Relaxed crystal structures

CrMoO6 (C2), relaxed in r2SCAN+rVV10:
{"group": "I2", "cell": {"a": 5.275, "b": 6.765, "c": 6.654, "beta": 84.57}, "sites": [["Mo", "2a", 0, 0, 0], ["Cr", "2b", 0.5, 0.5986, 0], ["O", "4c", 0.0562, 0.9604, 0.293], ["O", "4c", 0.247, 0.153, 0.9415], ["O", "4c", 0.256, 0.737, 0.9736]]}
